Relaxed point defects in SrTaO3 (Pm-3m)

Each is one defect in a periodic cell, named by the atoms that it adds and removes. Nearby atoms may have rearranged, and its site needn't be the most stable one. Unless it was free, the lattice is the bulk crystal's, which may come from another functional.

One interstitial Si atom (O48SiSr16Ta16), relaxed in r2SCAN with the lattice free:
81
Lattice="-8.0544 -8.0544 0 0 -8.0544 -8.1114 16.1088 -16.1088 -16.2229" pbc="T T T"
O 8.066 -29.485 -22.304
Ta 10.136 -26.223 -22.304
O 13.398 -24.153 -22.304
Ta 14.268 -22.301 -22.304
Sr 8.066 -28.174 -20.277
Sr 12.087 -24.153 -20.277
O 8.066 -26.2 -18.357
O 6.02 -24.153 -18.357
O 10.113 -24.153 -18.357
O 8.066 -22.107 -18.357
Ta 6.032 -26.188 -18.27
Ta 10.101 -22.119 -18.27
O 12.094 -22.133 -18.248
O 10.087 -20.126 -18.248
O 14.1 -20.126 -18.248
Ta 10.101 -18.133 -18.226
O 12.094 -18.119 -18.248
Sr 8.066 -24.153 -16.862
Sr 4.032 -24.153 -16.219
O 6.099 -22.186 -16.245
O 10.034 -22.186 -16.245
O 2.057 -22.108 -16.203
Sr 8.066 -20.119 -16.219
O 6.021 -18.144 -16.203
O 10.112 -18.144 -16.203
O 14.153 -18.067 -16.245
Sr 4.039 -20.126 -16.092
Sr 8.066 -16.099 -16.087
O 0.012 -22.145 -14.192
Ta 2.082 -22.083 -14.192
O 4.053 -22.038 -14.192
O 2.127 -20.112 -14.192
O 5.951 -20.14 -14.192
O 4.026 -18.214 -14.192
Ta 5.996 -18.169 -14.192
O 8.066 -18.107 -14.192
O 6.058 -16.099 -14.192
O 10.074 -16.099 -14.192
Sr 4.039 -20.126 -12.292
Sr 8.066 -16.099 -12.297
Sr 0.012 -20.133 -12.165
O 6.021 -18.144 -12.182
Sr 4.046 -16.099 -12.165
O 6.021 -14.054 -12.182
O 10.112 -14.054 -12.182
O -1.956 -18.067 -12.139
O 1.98 -18.067 -12.139
O 1.98 -14.131 -12.139
Sr 0.012 -16.099 -11.522
Ta -6.008 -18.133 -10.158
Ta 6.032 -14.064 -10.158
Ta -2.023 -14.064 -10.114
Ta 2.047 -14.064 -10.114
O 4.039 -14.079 -10.136
O 2.032 -12.072 -10.136
O 6.046 -12.072 -10.136
O 4.039 -10.065 -10.136
Ta 6.032 -10.079 -10.114
O -2.035 -16.099 -10.027
O 2.059 -16.099 -10.027
O 0.012 -14.052 -10.027
O 8.066 -10.091 -10.027
Sr -4.008 -16.099 -8.108
O -2.033 -14.054 -8.091
Sr 0.012 -12.079 -8.108
O 1.98 -10.012 -8.134
Sr -4.015 -12.072 -7.981
O -4.029 -13.984 -6.081
Ta -2.058 -14.029 -6.081
O -5.927 -12.085 -6.081
O -2.103 -12.058 -6.081
O 0.012 -10.767 -6.081
O -4.002 -10.16 -6.081
Ta -1.84 -9.897 -6.081
Ta 1.864 -9.897 -6.081
Si 0.012 -8.045 -6.081
O 2.735 -8.045 -6.081
Ta 1.864 -6.192 -6.081
Sr -4.015 -12.072 -4.181
O -5.997 -10.09 -4.07
O -1.956 -6.077 -4.028
